Relaxed structures: P42/mnm TaO2(101) on P-3m1 Sb2Te(0001)

4 cells of TaO2(101) on 7 of Sb2Te(0001), with [1-2-1] along [5-4-10]; the film is strained by −0.1% and −0.1% in the plane and +0.2% along its normal. The learned potential PET-MAD placed the film on the substrate, for up to three pairs of terminations. DFT then relaxed up to 6 Å on each side of the interface, with the rest of the substrate held and the rest of the film rigid, and the same atoms of each slab alone.

The interface (80 O, 42 Sb, 40 Ta and 21 Te atoms), relaxed in r2SCAN+rVV10:
183
Lattice="-2.1579 11.2126 0 -8.6315 -7.4751 0 0 0 43.2" pbc="T T F"
Sb -8.627 -7.472 7.274
Sb -6.469 -3.735 7.274
Sb -8.627 0.003 7.274
Sb -4.311 0.003 7.274
Sb -6.469 3.74 7.274
Sb -2.154 3.74 7.274
Sb -4.311 7.478 7.274
Sb -8.626 -4.976 8.79
Sb -6.468 -1.238 8.79
Sb -2.152 -1.238 8.79
Sb -8.626 2.5 8.79
Sb -4.31 2.5 8.79
Sb -6.468 6.237 8.79
Sb -2.152 6.237 8.79
Sb -8.635 -2.494 11.092
Sb -4.319 -2.494 11.092
Sb -6.477 1.243 11.092
Sb -2.162 1.243 11.092
Sb -8.635 4.981 11.092
Sb -4.319 4.981 11.092
Sb -2.162 8.718 11.092
Sb -6.474 -3.737 12.605
Sb -8.632 0 12.605
Sb -4.316 0 12.605
Sb 0 0 12.605
Sb -6.474 3.738 12.605
Sb -2.158 3.737 12.605
Sb -4.316 7.475 12.605
Te -8.632 -4.983 15.156
Te -6.474 -1.246 15.156
Te -2.158 -1.246 15.156
Te -8.632 2.492 15.156
Te -4.316 2.492 15.156
Te -6.474 6.229 15.156
Te -2.158 6.229 15.156
Sb -8.632 -2.492 16.847
Sb -4.316 -2.492 16.847
Sb -6.474 1.246 16.847
Sb -2.158 1.246 16.847
Sb -8.632 4.983 16.847
Sb -4.316 4.983 16.847
Sb -2.158 8.721 16.847
Te -8.584 -7.41 18.618
Te -6.403 -3.742 18.699
Te -4.303 7.39 18.695
Te -4.317 0.001 18.805
Te -8.713 0.056 18.942
Te -2.255 3.727 18.945
Te -6.485 3.746 18.975
Sb -2.123 -1.386 20.449
Sb -6.175 -1.585 20.533
Sb -8.565 -4.973 20.672
Sb -2.057 6.244 20.794
Sb -8.647 2.835 20.932
Sb -4.431 2.57 20.995
Sb -4.026 -3.087 21.82
Te -1.923 1.154 22.109
Te -8.652 -2.634 22.39
Te -7.008 1.248 22.586
Te -8.528 5.427 22.551
Te -2.221 8.827 22.561
Te -4.153 4.749 22.836
Te -4.211 -0.702 23.272
O -7.347 -1.742 24.944
O -0.376 0.931 24.864
O -3.188 1.689 24.941
O -8.642 3.375 24.889
O -1.583 6.313 24.894
O -4.216 7.465 24.869
O -4.873 -3.178 25.013
O -5.797 2.863 25.003
Ta -2.178 0.12 25.233
Ta -7.297 -6.03 25.299
Ta -7.556 1.981 25.323
Ta -2.489 8.08 25.266
Ta -9.158 -2.578 25.397
Ta -4.068 3.358 25.375
Ta -5.665 -1.343 25.529
Ta -5.899 6.704 25.56
O -7.728 -4.246 25.98
O -1.94 3.753 26.045
O -7.37 5.483 26.03
O -6.129 0.45 26.125
O -9.014 0.887 26.084
O -2.918 9.797 26.122
O -3.523 -0.955 26.227
O -4.498 5.11 26.169
O -1.8 0.977 27.09
O -9.66 4.343 27.133
O -2.701 7.179 27.125
O -8.792 -1.801 27.167
O -4.318 2.494 27.225
O -7.226 2.824 27.159
O -5.579 7.525 27.242
O -5.868 -2.264 27.264
Ta -7.431 -3.314 27.949
Ta -2.301 2.704 27.939
Ta -2.568 10.802 27.918
Ta -3.902 -1.852 28.036
Ta -9.371 -0.02 27.968
Ta -5.822 1.446 27.977
Ta -7.665 4.591 27.962
Ta -4.119 6.081 27.97
O -6.238 -4.844 28.52
O -9.059 -4.244 28.503
O -4.702 -0.134 28.533
O -7.487 0.474 28.533
O -10.074 1.74 28.51
O -2.974 4.511 28.529
O -5.815 5.148 28.544
O -2.014 -1.384 28.587
O -4.566 -2.797 29.74
O -7.382 -2.211 29.688
O -2.945 1.87 29.701
O -8.347 3.76 29.715
O -0.365 0.58 29.774
O -5.753 2.453 29.793
O -1.31 6.559 29.768
O -4.121 7.128 29.751
Ta -6.169 -3.739 30.321
Ta -8.058 -0.47 30.322
Ta -4.551 0.933 30.321
Ta -1.045 2.334 30.322
Ta -9.946 2.802 30.321
Ta -6.439 4.202 30.322
Ta -2.933 5.605 30.321
Ta -4.821 8.874 30.322
O -7.78 -4.801 31.077
O -3.272 -0.508 31.077
O -6.161 -0.129 31.077
O -8.666 1.36 31.077
O -1.653 4.164 31.077
O -4.543 4.543 31.077
O -7.048 6.032 31.077
O -2.924 9.215 31.077
O -5.822 -2.829 32.1
O -8.349 -1.401 32.097
O -1.336 1.402 32.097
O -4.204 1.842 32.1
O -6.731 3.271 32.097
O -9.599 3.711 32.1
O -2.586 6.514 32.1
O -5.113 7.943 32.097
Ta -8.025 -5.814 32.939
Ta -6.407 -1.142 32.939
Ta -2.836 0.436 32.938
Ta -8.231 2.305 32.938
Ta -4.788 3.53 32.939
Ta -1.218 5.108 32.938
Ta -6.612 6.977 32.938
Ta -3.17 8.202 32.939
O -6.132 -5.203 33.437
O -8.743 -4.018 33.435
O -1.73 -1.215 33.435
O -4.514 -0.531 33.437
O -7.125 0.653 33.435
O -9.908 1.338 33.437
O -2.895 4.141 33.437
O -5.506 5.325 33.435
O -8.572 -6.674 34.778
O -4.354 -3.22 34.772
O -6.953 -2.002 34.778
O -9.748 -1.351 34.772
O -2.735 1.452 34.772
O -5.335 2.67 34.778
O -8.13 3.321 34.772
O -3.716 7.342 34.778
Ta -8.668 -3.056 35.196
Ta -5.05 -1.331 35.197
Ta -1.655 -0.253 35.196
Ta -7.05 1.616 35.196
Ta -3.432 3.341 35.197
Ta -8.826 5.21 35.197
Ta -5.431 6.288 35.196
Ta -1.813 8.013 35.197
O -7.419 -4.483 35.965
O -3.187 -0.982 35.962
O -5.801 0.189 35.965
O -8.581 0.887 35.962
O -1.568 3.69 35.962
O -4.182 4.861 35.965
O -6.963 5.559 35.962
O -2.564 9.533 35.965

The strained slab of P42/mnm TaO2(101) alone (80 O and 40 Ta atoms), relaxed in r2SCAN+rVV10:
120
Lattice="-2.1579 11.2126 0 -8.6315 -7.4751 0 0 0 25.6" pbc="T T F"
O -4.629 -3.094 7.138
O -7.243 -1.923 7.137
O -0.23 0.879 7.137
O -3.011 1.578 7.138
O -5.625 2.748 7.137
O -8.405 3.447 7.138
O -1.392 6.25 7.138
O -4.007 7.42 7.137
Ta -8.798 -2.63 7.947
Ta -1.785 0.174 7.948
Ta -7.179 2.042 7.948
Ta -3.797 3.089 7.95
Ta -9.192 4.958 7.95
Ta -5.561 6.714 7.947
Ta -2.179 7.762 7.949
Ta -5.416 -1.582 7.95
O -7.732 -4.358 8.332
O -3.508 -0.88 8.334
O -6.114 0.313 8.333
O -8.903 0.988 8.333
O -1.89 3.792 8.334
O -4.495 4.985 8.333
O -7.285 5.661 8.334
O -2.877 9.657 8.333
O -5.889 -2.352 9.69
O -8.696 -1.726 9.685
O -1.683 1.077 9.686
O -4.271 2.32 9.69
O -7.078 2.946 9.686
O -9.666 4.189 9.69
O -2.653 6.992 9.69
O -5.46 7.617 9.686
Ta -7.562 -3.346 10.212
Ta -3.995 -1.781 10.217
Ta -9.39 0.089 10.216
Ta -5.943 1.326 10.213
Ta -2.377 2.891 10.216
Ta -7.771 4.76 10.216
Ta -4.325 5.998 10.213
Ta -2.706 10.669 10.213
O -6.228 -4.784 11.046
O -9.072 -4.277 11.046
O -2.059 -1.474 11.046
O -4.61 -0.112 11.046
O -7.454 0.394 11.046
O -10.004 1.757 11.046
O -2.991 4.56 11.046
O -5.835 5.067 11.046
O -4.507 -2.748 12.085
O -7.362 -2.272 12.083
O -0.349 0.532 12.083
O -2.889 1.924 12.085
O -5.744 2.4 12.083
O -8.283 3.793 12.085
O -1.27 6.596 12.085
O -4.125 7.072 12.083
Ta -6.177 -3.733 12.73
Ta -8.066 -0.463 12.732
Ta -4.559 0.939 12.73
Ta -1.053 2.34 12.732
Ta -9.954 2.808 12.73
Ta -6.447 4.209 12.732
Ta -2.941 5.611 12.73
Ta -4.829 8.881 12.732
O -7.788 -4.794 13.487
O -3.28 -0.502 13.487
O -6.169 -0.122 13.487
O -8.674 1.367 13.487
O -1.661 4.17 13.487
O -4.551 4.55 13.487
O -7.056 6.039 13.487
O -2.932 9.222 13.487
O -5.83 -2.823 14.509
O -8.357 -1.395 14.507
O -1.344 1.409 14.507
O -4.212 1.849 14.509
O -6.739 3.277 14.507
O -9.607 3.718 14.509
O -2.594 6.521 14.509
O -5.121 7.949 14.507
Ta -8.033 -5.808 15.348
Ta -6.415 -1.136 15.348
Ta -2.844 0.443 15.347
Ta -8.239 2.312 15.347
Ta -4.796 3.536 15.348
Ta -1.226 5.115 15.347
Ta -6.62 6.983 15.347
Ta -3.178 8.208 15.348
O -6.14 -5.196 15.846
O -8.751 -4.012 15.845
O -1.738 -1.209 15.845
O -4.522 -0.525 15.846
O -7.133 0.66 15.845
O -9.916 1.344 15.846
O -2.903 4.147 15.846
O -5.514 5.332 15.845
O -8.58 -6.667 17.187
O -4.362 -3.214 17.181
O -6.961 -1.995 17.187
O -9.757 -1.345 17.181
O -2.743 1.458 17.181
O -5.343 2.677 17.187
O -8.138 3.327 17.181
O -3.724 7.348 17.187
Ta -8.676 -3.049 17.605
Ta -5.058 -1.324 17.607
Ta -1.663 -0.246 17.605
Ta -7.058 1.623 17.605
Ta -3.439 3.348 17.607
Ta -8.834 5.216 17.607
Ta -5.439 6.295 17.605
Ta -1.821 8.019 17.607
O -7.427 -4.477 18.375
O -3.195 -0.975 18.372
O -5.809 0.195 18.375
O -8.589 0.893 18.372
O -1.576 3.696 18.372
O -4.19 4.867 18.375
O -6.971 5.565 18.372
O -2.572 9.539 18.375

The interface (80 O, 42 Sb, 40 Ta and 21 Te atoms), relaxed in r2SCAN+rVV10:
183
Lattice="-2.1579 11.2126 0 -8.6315 -7.4751 0 0 0 43.2" pbc="T T F"
Te -8.631 -4.982 7.362
Te -6.473 -1.245 7.362
Te -2.158 -1.245 7.362
Te -8.631 2.493 7.362
Te -4.315 2.493 7.362
Te -6.473 6.23 7.362
Te -2.158 6.23 7.362
Sb -8.627 -2.487 9.041
Sb -4.311 -2.487 9.041
Sb -6.469 1.251 9.041
Sb -2.153 1.251 9.041
Sb -8.627 4.988 9.041
Sb -4.311 4.988 9.041
Sb -2.153 8.726 9.041
Te -6.473 -3.736 11.004
Te -8.631 0.002 11.004
Te -4.315 0.002 11.004
Te 0.001 0.002 11.004
Te -6.473 3.739 11.004
Te -2.157 3.739 11.004
Te -4.315 7.477 11.004
Sb -8.632 -4.983 12.923
Sb -6.474 -1.246 12.923
Sb -2.158 -1.246 12.923
Sb -8.632 2.492 12.923
Sb -4.316 2.492 12.923
Sb -6.474 6.229 12.923
Sb -2.158 6.229 12.923
Te -8.632 -2.492 14.614
Te -4.316 -2.492 14.614
Te -6.474 1.246 14.614
Te -2.158 1.246 14.614
Te -8.632 4.983 14.614
Te -4.316 4.983 14.614
Te -2.158 8.721 14.614
Sb -6.474 -3.737 17.165
Sb -8.632 0 17.165
Sb -4.316 0 17.165
Sb 0 0 17.165
Sb -6.474 3.738 17.165
Sb -2.158 3.737 17.165
Sb -4.316 7.475 17.165
Sb -8.634 -4.997 18.673
Sb -6.482 -1.246 18.686
Sb -2.165 -1.227 18.678
Sb -8.627 2.473 18.664
Sb -6.488 6.206 18.675
Sb -2.159 6.234 18.692
Sb -4.231 2.441 18.806
Sb -4.218 -2.431 20.766
Sb -8.591 4.956 20.81
Sb -4.311 5.093 21.048
Sb -8.725 -2.554 21.058
Sb -2.12 1.147 21.066
Sb -6.493 1.219 21.053
Sb -6.366 -3.813 22.22
Sb -4.342 -0.104 22.38
Sb -1.8 9.067 22.406
Sb -2.295 3.631 22.517
Sb -6.478 3.815 22.453
Sb -4.31 7.714 22.452
Sb -8.271 -0.301 22.758
Sb -8.087 -6.224 23.183
O -4.677 -3.909 24.796
O -4.231 5.974 24.816
O -2.958 0.912 24.914
O -5.835 1.473 24.895
O -8.542 2.569 24.915
O -1.407 5.517 24.939
O -7.479 -3.199 24.976
Ta -6.474 -4.788 25.056
O -2.751 10.634 25.132
Ta -10.195 1.756 25.348
Ta -3.027 4.668 25.326
Ta -5.113 7.726 25.284
Ta -4.622 0.054 25.42
Ta -6.708 3.149 25.366
Ta -8.207 -1.482 25.51
Ta -1.186 1.262 25.517
O -3.377 -1.685 25.976
O -6.14 -1.086 26.027
O -4.558 3.555 26.006
O -7.301 4.988 25.968
O -8.872 0.245 26.14
O -1.774 3.053 26.134
O -3.074 8.067 26.074
O -7.85 -5.757 26.179
O -7.152 2.251 27.148
O -5.345 6.846 27.078
O -6.02 -3.887 27.191
O -4.485 0.893 27.244
O -9.899 2.611 27.245
O -2.899 5.421 27.197
O -8.711 -2.434 27.271
O -1.629 0.379 27.292
Ta -5.248 2.708 27.646
Ta -6.732 -2.13 27.692
Ta -3.233 -0.663 27.822
Ta -8.25 -6.815 27.911
Ta -6.924 5.86 27.882
Ta -3.453 7.224 27.925
Ta -8.545 1.141 28.017
Ta -1.577 3.959 27.995
O -1.589 7.697 28.491
O -8.978 -5.04 28.581
O -4.811 -1.663 28.599
O -7.26 -0.386 28.594
O -3.259 2.972 28.59
O -5.645 4.312 28.634
O -8.489 4.858 28.55
O -4.149 8.997 28.573
O -5.566 1.753 29.65
O -6.878 6.955 29.625
O -7.214 -2.947 29.654
O -0.271 -0.159 29.709
O -3.097 0.362 29.703
O -8.5 2.267 29.712
O -1.488 5.066 29.749
O -4.042 6.399 29.748
Ta -8.887 -3.925 30.302
Ta -5.38 -2.524 30.304
Ta -1.873 -1.122 30.302
Ta -7.268 0.747 30.302
Ta -3.762 2.148 30.304
Ta -9.157 4.016 30.304
Ta -5.65 5.419 30.302
Ta -2.143 6.82 30.304
O -7.607 -5.366 31.058
O -3.484 -2.183 31.058
O -5.989 -0.694 31.058
O -8.878 -0.315 31.058
O -1.865 2.488 31.058
O -4.37 3.978 31.058
O -7.26 4.357 31.058
O -2.752 8.65 31.058
O -5.672 -3.456 32.078
O -8.54 -3.015 32.081
O -1.526 -0.212 32.081
O -4.053 1.216 32.078
O -6.921 1.657 32.081
O -9.448 3.085 32.078
O -2.435 5.888 32.078
O -5.303 6.329 32.081
Ta -7.172 -4.422 32.919
Ta -3.729 -3.197 32.92
Ta -9.124 -1.328 32.92
Ta -5.553 0.25 32.919
Ta -2.111 1.475 32.92
Ta -7.505 3.344 32.92
Ta -3.935 4.922 32.919
Ta -2.316 9.594 32.919
O -8.849 -5.389 33.418
O -4.447 -1.401 33.416
O -7.231 -0.717 33.418
O -9.842 0.468 33.416
O -2.829 3.271 33.416
O -5.612 3.955 33.418
O -8.223 5.14 33.416
O -3.994 8.627 33.418
O -7.071 -3.406 34.753
O -2.657 0.615 34.759
O -5.453 1.266 34.753
O -8.052 2.484 34.759
O -1.039 5.287 34.759
O -3.834 5.938 34.753
O -6.434 7.156 34.759
O -2.216 10.61 34.753
Ta -5.99 -5.11 35.177
Ta -7.767 -1.517 35.179
Ta -4.372 -0.438 35.177
Ta -0.754 1.286 35.179
Ta -9.767 1.43 35.177
Ta -6.149 3.155 35.179
Ta -2.754 4.234 35.177
Ta -4.53 7.827 35.179
O -7.522 -5.84 35.944
O -3.123 -1.866 35.947
O -5.904 -1.168 35.944
O -8.518 0.003 35.947
O -1.505 2.806 35.947
O -4.285 3.504 35.944
O -6.899 4.675 35.947
O -2.667 8.176 35.944
